Relaxed structures: Fm-3m KCl(100) on Pmn21 Cu2ZnSiS4(110)

6 cells of KCl(100) on 2 of Cu2ZnSiS4(110), with [001] along [001]; the film is strained by +3.5% and −2.3% in the plane and +0.2% along its normal. The learned potential PET-MAD placed the film on the substrate, for up to three pairs of terminations. DFT then relaxed up to 6 Å on each side of the interface, with the rest of the substrate held and the rest of the film rigid, and the same atoms of each slab alone.

The interface (36 Cl, 32 Cu, 36 K, 64 S, 16 Si and 16 Zn atoms), relaxed in r2SCAN+rVV10:
200
Lattice="6.0986 0 0 0 19.3693 0 0 0 50.4" pbc="T T F"
S 3.768 2.814 6.964
S 3.768 12.498 6.964
S 0.771 5.22 7.473
S 0.771 14.905 7.473
Zn 5.893 3.181 7.644
Zn 5.893 12.866 7.644
Cu 2.88 4.635 7.893
Cu 2.88 14.319 7.893
S 3.729 9.221 8.052
S 3.729 18.906 8.052
S 0.944 1.41 8.463
Si 3.114 1.481 8.511
S 0.944 11.094 8.463
Si 3.114 11.166 8.511
Cu 5.805 9.257 8.723
Cu 5.805 18.942 8.723
Si 0.067 5.767 9.409
S 4.022 5.851 9.361
Si 0.067 15.452 9.409
S 4.022 15.536 9.361
S 0.847 7.716 9.811
Cu 3.129 7.932 9.796
S 0.847 17.4 9.811
Cu 3.129 17.617 9.796
Cu 6.082 2.218 10.395
Cu 6.082 11.903 10.395
S 3.796 2.167 10.468
S 3.796 11.852 10.468
S 0.742 4.353 10.883
Zn 3.09 4.367 10.901
S 0.742 14.038 10.883
Zn 3.09 14.052 10.901
Zn 0.041 8.439 11.885
S 3.818 8.405 11.898
Zn 0.041 18.124 11.885
S 3.818 18.09 11.898
Cu 3.031 0.831 12.182
S 0.771 0.943 12.222
Cu 3.031 10.516 12.182
S 0.771 10.628 12.222
Cu 6.08 5.018 12.93
Cu 6.08 14.702 12.93
S 3.82 5.072 13.036
S 3.82 14.757 13.036
S 0.954 7.02 13.437
Si 3.094 7.062 13.389
S 0.954 16.705 13.437
Si 3.094 16.747 13.389
Si 0.045 1.554 14.149
S 4.003 1.596 14.101
Si 0.045 11.238 14.149
S 4.003 11.28 14.101
S 0.771 3.543 14.502
S 0.771 13.228 14.502
Cu 3.031 3.598 14.607
Cu 3.031 13.283 14.607
S 3.82 7.673 15.315
S 3.82 17.357 15.315
Cu 6.08 7.785 15.355
Cu 6.08 17.469 15.355
S 0.752 0.226 15.663
Zn 3.087 0.194 15.7
S 0.752 9.911 15.663
Zn 3.087 9.879 15.7
Zn 0.037 4.214 16.639
Zn 0.037 13.899 16.639
S 3.802 4.182 16.675
S 3.802 13.866 16.675
Cu 3.031 6.308 16.983
S 0.771 6.42 17.023
Cu 3.031 15.993 16.983
S 0.771 16.105 17.023
Cu 6.08 0.81 17.731
Cu 6.08 10.495 17.731
S 3.82 0.864 17.837
S 3.82 10.549 17.837
S 0.954 2.812 18.237
Si 3.094 2.854 18.19
S 0.954 12.497 18.237
Si 3.094 12.539 18.19
Si 0.045 7.031 18.949
S 4.003 7.072 18.902
Si 0.045 16.715 18.949
S 4.003 16.757 18.902
S 0.771 9.02 19.302
S 0.771 18.705 19.302
Cu 3.031 9.075 19.408
Cu 3.031 18.759 19.408
S 3.834 3.442 20.129
S 3.794 13.111 20.142
Cu 6.051 13.248 20.146
Cu 6.092 3.549 20.168
Zn 3.086 5.637 20.447
S 0.762 5.682 20.441
Zn 3.083 15.318 20.435
S 0.76 15.362 20.434
Zn 6.083 9.693 21.423
Zn 0.084 0.002 21.453
S 3.838 0.003 21.469
S 3.737 9.709 21.494
S 0.826 2.209 21.824
S 0.676 11.903 21.843
Cu 3.103 2.161 21.925
Cu 2.953 11.863 21.933
Cu 0.013 6.164 22.534
Cu 0.052 15.863 22.535
S 3.878 15.976 22.538
S 3.849 6.341 22.551
Si 3.172 17.964 22.935
S 0.903 8.222 22.986
Si 3.049 8.302 22.953
S 1.03 17.887 22.986
Cu 2.74 14.389 23.595
Cu 2.891 4.672 23.664
Si 0.204 2.877 23.777
Si 6.057 12.564 23.775
S 4.121 2.847 23.881
S 3.887 12.522 23.93
S 0.767 4.842 24.223
S 0.64 14.496 24.253
Cu 5.827 9.296 24.531
Cu 6.044 19.068 24.514
S 3.713 8.767 24.923
S 3.945 18.437 24.865
Zn 3.284 1.232 25.291
S 0.948 1.529 25.262
Zn 2.876 10.893 25.27
S 0.596 11.203 25.267
K 5.109 4.649 27.311
Cl 4.221 1.378 27.488
K 1.926 14.324 27.461
K 2.312 7.588 27.73
Cl 2.723 10.936 27.709
K 4.753 17.237 27.744
Cl 2.039 4.479 27.904
Cl 5.396 7.808 27.896
Cl 4.992 14.124 27.905
Cl 1.674 17.547 27.885
K 5.642 10.984 28.116
K 1.286 1.358 28.22
Cl 5.081 4.417 30.852
K 2.031 4.551 30.935
K 5.185 7.653 30.942
Cl 2.139 7.782 30.919
Cl 1.988 14.137 30.855
K 5.039 14.21 30.94
K 1.886 17.35 30.94
Cl 4.933 17.48 30.911
K 4.844 1.283 31.001
K 2.205 10.963 30.981
Cl 1.822 1.249 31.099
Cl 5.24 10.938 31.064
K 2.011 1.261 34.075
Cl 5.06 1.261 34.075
Cl 2.011 4.489 34.075
K 5.06 4.489 34.075
K 2.011 7.718 34.075
Cl 5.06 7.718 34.075
Cl 2.011 10.946 34.075
K 5.06 10.946 34.075
K 2.011 14.174 34.075
Cl 5.06 14.174 34.075
Cl 2.011 17.402 34.075
K 5.06 17.402 34.075
Cl 2.011 1.261 37.201
K 5.06 1.261 37.201
K 2.011 4.489 37.201
Cl 5.06 4.489 37.201
Cl 2.011 7.718 37.201
K 5.06 7.718 37.201
K 2.011 10.946 37.201
Cl 5.06 10.946 37.201
Cl 2.011 14.174 37.201
K 5.06 14.174 37.201
K 2.011 17.402 37.201
Cl 5.06 17.402 37.201
K 2.019 1.268 40.324
Cl 5.067 1.263 40.324
Cl 2.017 4.491 40.324
K 5.068 4.497 40.324
K 2.019 7.725 40.324
Cl 5.067 7.719 40.324
Cl 2.017 10.948 40.324
K 5.068 10.953 40.324
K 2.019 14.181 40.324
Cl 5.067 14.176 40.324
Cl 2.017 17.404 40.324
K 5.068 17.41 40.324
Cl 2.014 1.264 43.441
K 5.063 1.265 43.412
K 2.014 4.493 43.412
Cl 5.063 4.492 43.441
Cl 2.014 7.72 43.441
K 5.063 7.721 43.412
K 2.014 10.95 43.412
Cl 5.063 10.949 43.441
Cl 2.014 14.177 43.441
K 5.063 14.178 43.412
K 2.014 17.406 43.412
Cl 5.063 17.405 43.441

The strained slab of Fm-3m KCl(100) alone (36 Cl and 36 K atoms), relaxed in r2SCAN+rVV10:
72
Lattice="6.0986 0 0 0 19.3693 0 0 0 28.8" pbc="T T F"
K 2.015 1.261 6.624
Cl 5.068 1.262 6.601
Cl 2.021 4.493 6.601
K 5.071 4.492 6.632
K 2.018 7.721 6.628
Cl 5.068 7.718 6.601
Cl 2.017 10.958 6.599
K 5.067 10.953 6.624
K 2.022 14.166 6.628
Cl 5.071 14.18 6.599
Cl 2.023 17.404 6.602
K 5.072 17.407 6.633
Cl 2.014 1.258 9.714
K 5.065 1.258 9.713
K 2.018 4.483 9.712
Cl 5.064 4.481 9.72
Cl 2.01 7.711 9.714
K 5.064 7.71 9.712
K 2.014 10.942 9.715
Cl 5.062 10.941 9.714
Cl 2.015 14.169 9.717
K 5.065 14.178 9.711
K 2.02 17.401 9.711
Cl 5.067 17.399 9.719
K 2.016 1.256 12.836
Cl 5.065 1.256 12.836
Cl 2.016 4.485 12.836
K 5.065 4.485 12.836
K 2.016 7.713 12.836
Cl 5.065 7.713 12.836
Cl 2.016 10.941 12.836
K 5.065 10.941 12.836
K 2.016 14.169 12.836
Cl 5.065 14.169 12.836
Cl 2.016 17.398 12.836
K 5.065 17.398 12.836
Cl 2.016 1.256 15.961
K 5.065 1.256 15.961
K 2.016 4.485 15.961
Cl 5.065 4.485 15.961
Cl 2.016 7.713 15.961
K 5.065 7.713 15.961
K 2.016 10.941 15.961
Cl 5.065 10.941 15.961
Cl 2.016 14.169 15.961
K 5.065 14.169 15.961
K 2.016 17.398 15.961
Cl 5.065 17.398 15.961
K 2.024 1.264 19.084
Cl 5.072 1.258 19.084
Cl 2.022 4.487 19.084
K 5.073 4.492 19.084
K 2.024 7.72 19.084
Cl 5.072 7.715 19.084
Cl 2.022 10.943 19.084
K 5.073 10.948 19.084
K 2.024 14.177 19.084
Cl 5.072 14.171 19.084
Cl 2.022 17.399 19.084
K 5.073 17.405 19.084
Cl 2.018 1.259 22.201
K 5.068 1.26 22.173
K 2.018 4.489 22.173
Cl 5.067 4.487 22.201
Cl 2.018 7.716 22.201
K 5.068 7.717 22.173
K 2.018 10.945 22.173
Cl 5.067 10.944 22.201
Cl 2.018 14.172 22.201
K 5.068 14.173 22.173
K 2.018 17.402 22.173
Cl 5.067 17.4 22.201
